Relaxed crystal structures

Cr3MoO6 (R3), relaxed in r2SCAN+U:
{"group": "R3", "cell": {"a": 5.06, "c": 13.89}, "sites": [["Mo", "3a", 0, 0, 0.349], ["Cr", "3a", 0, 0, 0.154], ["Cr", "3a", 0, 0, 0.6522], ["Cr", "3a", 0, 0, 0.8469], ["O", "9b", 0.3115, -0.0073, 0.2469], ["O", "9b", 0.6922, 0.9786, 0.7516]]}

Al3MoO6 (R-3), relaxed in r2SCAN+U:
{"group": "R-3", "cell": {"a": 4.838, "c": 27.515}, "sites": [["Mo", "6c", 0, 0, 0.3274], ["Al", "6c", 0, 0, 0.0807], ["Al", "6c", 0, 0, 0.1764], ["Al", "6c", 0, 0, 0.43], ["O", "18f", 0.6935, 0.0002, 0.1275], ["O", "18f", 0.3166, 0.0195, 0.3826]]}

BeMo2O4 (Pnma), relaxed in r2SCAN+U:
{"group": "Pnma", "cell": {"a": 10.565, "b": 6.006, "c": 4.773}, "sites": [["Mo", "4a", 0, 0, 0], ["Mo", "4c", 0.272, 0.25, 0.9966], ["Be", "4c", 0.0948, 0.25, 0.4332], ["O", "4c", 0.0974, 0.25, 0.7647], ["O", "4c", 0.4494, 0.25, 0.2066], ["O", "8d", 0.161, 0.0335, 0.2677]]}

Al4Mo2O9 (P-3c1), relaxed in r2SCAN+U:
{"group": "P-3c1", "cell": {"a": 4.872, "c": 13.978}, "sites": [["Mo", "4d", "1/3", "2/3", 0.0121], ["Al", "4c", 0, 0, 0.1569], ["Al", "4d", "1/3", "2/3", 0.3099], ["O", "6f", 0.3075, 0, 0.25], ["O", "12g", 0.3504, 0.3128, 0.0962]]}

Al4Mo2O9 (P-3c1), relaxed in r2SCAN:
{"group": "P-3c1", "cell": {"a": 4.772, "c": 14.197}, "sites": [["Mo", "4d", "1/3", "2/3", 0.0084], ["Al", "4c", 0, 0, 0.1585], ["Al", "4d", "1/3", "2/3", 0.3105], ["O", "6f", 0.3085, 0, 0.25], ["O", "12g", 0.3482, 0.3169, 0.0971]]}

Al3MoO6 (R32), relaxed in r2SCAN+U:
{"group": "R32", "cell": {"a": 4.838, "c": 55.035}, "sites": [["Mo", "6c", 0, 0, 0.7275], ["Mo", "6c", 0, 0, 0.4001], ["Al", "6c", 0, 0, 0.3487], ["Al", "6c", 0, 0, 0.0236], ["Al", "6c", 0, 0, 0.1042], ["Al", "6c", 0, 0, 0.7788], ["Al", "6c", 0, 0, 0.4758], ["Al", "6c", 0, 0, 0.1519], ["O", "9d", 0.3078, 0, 0], ["O", "18f", 0.3139, 0.3502, 0.0392], ["O", "18f", 0.6862, 0.6499, 0.0884], ["O", "18f", 0.6933, -0.0001, 0.1276], ["O", "9e", 0.3054, 0, 0.5]]}

Al3MoO6 (P21/m), relaxed in r2SCAN+U:
{"group": "P2_1/m", "cell": {"a": 12.21, "b": 2.986, "c": 5.813, "beta": 102.13}, "sites": [["Mo", "2e", 0.9016, 0.25, 0.3056], ["Al", "2e", 0.8207, 0.75, 0.7715], ["Al", "2e", 0.4135, 0.75, 0.3286], ["Al", "2e", 0.3555, 0.25, 0.8173], ["O", "2e", 0.8955, 0.75, 0.0583], ["O", "2e", 0.9166, 0.75, 0.5805], ["O", "2e", 0.7228, 0.25, 0.227], ["O", "2e", 0.4166, 0.25, 0.1242], ["O", "2e", 0.4276, 0.25, 0.5729], ["O", "2e", 0.2581, 0.75, 0.2828]]}
